Relaxed structures: BiI3 on WSe2

In the stack, the two sheets are strained by up to about 3% to share a cell.

The stack (Bi6I18Se32W16), relaxed in r2SCAN+rVV10:
72
Lattice="13.1642 0 0 -6.5821 11.4005 0 0 0 24.6142" pbc="T T F"
Se -0.002 1.9 6.998
Se 3.287 1.898 6.987
Se 6.584 1.897 6.985
Se 9.877 1.898 6.993
Se -1.644 4.75 7
Se 1.642 4.751 6.995
Se 4.935 4.753 6.985
Se 8.231 4.752 6.99
Se -3.29 7.602 7
Se -0.001 7.6 7
Se 3.29 7.604 6.997
Se 6.582 7.604 6.992
Se -4.938 10.449 6.998
Se -1.646 10.447 6.995
Se 1.648 10.448 6.997
Se 4.937 10.451 6.999
W 4.936 2.85 8.649
W 0 0 8.672
W 3.291 0 8.665
W 6.582 0.001 8.663
W 9.873 0 8.67
W -1.646 2.85 8.671
W 1.646 2.85 8.665
W 8.228 2.85 8.657
W -3.291 5.7 8.67
W 0 5.7 8.673
W 3.292 5.7 8.663
W 6.582 5.7 8.657
W -4.937 8.55 8.671
W -1.645 8.551 8.673
W 1.645 8.55 8.672
W 4.937 8.55 8.669
Se 0.003 1.901 10.345
Se 3.298 1.904 10.327
Se 6.579 1.908 10.322
Se 9.865 1.903 10.338
Se -1.648 4.749 10.347
Se 1.653 4.748 10.34
Se 4.941 4.744 10.322
Se 8.22 4.746 10.331
Se -3.294 7.599 10.348
Se 3.294 7.596 10.343
Se 6.58 7.592 10.338
Se -4.934 10.452 10.345
Se -1.644 10.458 10.34
Se 1.643 10.455 10.343
Se 4.936 10.45 10.347
Se 0.001 7.601 10.35
I 6.897 1.385 14.009
I 2.531 1.453 14.016
I 11.25 1.456 14.002
I 0.304 5.195 13.998
I 4.656 5.267 14.01
I 9.131 5.263 13.999
I 6.894 9.002 14.003
I -1.924 9.052 13.998
I 2.543 9.06 13.995
Bi 4.697 0.166 15.81
Bi 9.088 0.169 15.808
Bi -1.883 3.972 15.806
Bi 2.5 3.972 15.81
Bi -4.076 7.77 15.805
Bi 4.698 7.772 15.808
I 0.311 2.748 17.61
I 4.659 2.681 17.608
I 9.124 2.681 17.608
I -1.923 6.481 17.609
I 2.541 6.482 17.609
I 6.891 6.548 17.609
I -4.039 10.282 17.61
I 0.31 10.348 17.609
I 4.661 10.282 17.611
